Relaxed crystal structures

Pd5GeBi (P4/mmm), relaxed in r2SCAN:
{"group": "P4/mmm", "cell": {"a": 4.05, "c": 7.18}, "sites": [["Pd", "1a", 0, 0, 0], ["Pd", "4i", 0, 0.5, 0.2963], ["Ge", "1b", 0, 0, 0.5], ["Bi", "1c", 0.5, 0.5, 0]]}

TbPd5Ge (P4/mmm), relaxed in r2SCAN:
{"group": "P4/mmm", "cell": {"a": 4.049, "c": 7.158}, "sites": [["Tb", "1a", 0, 0, 0], ["Pd", "1c", 0.5, 0.5, 0], ["Pd", "4i", 0, 0.5, 0.2941], ["Ge", "1d", 0.5, 0.5, 0.5]]}

ZrPd5Ge (P4/mmm), relaxed in r2SCAN:
{"group": "P4/mmm", "cell": {"a": 4.023, "c": 6.977}, "sites": [["Zr", "1a", 0, 0, 0], ["Pd", "1c", 0.5, 0.5, 0], ["Pd", "4i", 0, 0.5, 0.2834], ["Ge", "1d", 0.5, 0.5, 0.5]]}

TbPd5Sb (P4/mmm), relaxed in r2SCAN:
{"group": "P4/mmm", "cell": {"a": 4.151, "c": 7.328}, "sites": [["Tb", "1a", 0, 0, 0], ["Pd", "1c", 0.5, 0.5, 0], ["Pd", "4i", 0, 0.5, 0.2758], ["Sb", "1d", 0.5, 0.5, 0.5]]}

Pd5SiSb (P4/mmm), relaxed in r2SCAN:
{"group": "P4/mmm", "cell": {"a": 3.978, "c": 6.982}, "sites": [["Sb", "1a", 0, 0, 0], ["Pd", "1c", 0.5, 0.5, 0], ["Pd", "4i", 0, 0.5, 0.2974], ["Si", "1d", 0.5, 0.5, 0.5]]}

TbPd5Sn (P4/mmm), relaxed in r2SCAN:
{"group": "P4/mmm", "cell": {"a": 4.104, "c": 7.467}, "sites": [["Tb", "1a", 0, 0, 0], ["Pd", "1c", 0.5, 0.5, 0], ["Pd", "4i", 0, 0.5, 0.2747], ["Sn", "1d", 0.5, 0.5, 0.5]]}

TbPd5Ge (P4/mmm), relaxed in PBEsol:
{"group": "P4/mmm", "cell": {"a": 4.021, "c": 7.096}, "sites": [["Tb", "1a", 0, 0, 0], ["Pd", "1c", 0.5, 0.5, 0], ["Pd", "4i", 0, 0.5, 0.2935], ["Ge", "1d", 0.5, 0.5, 0.5]]}
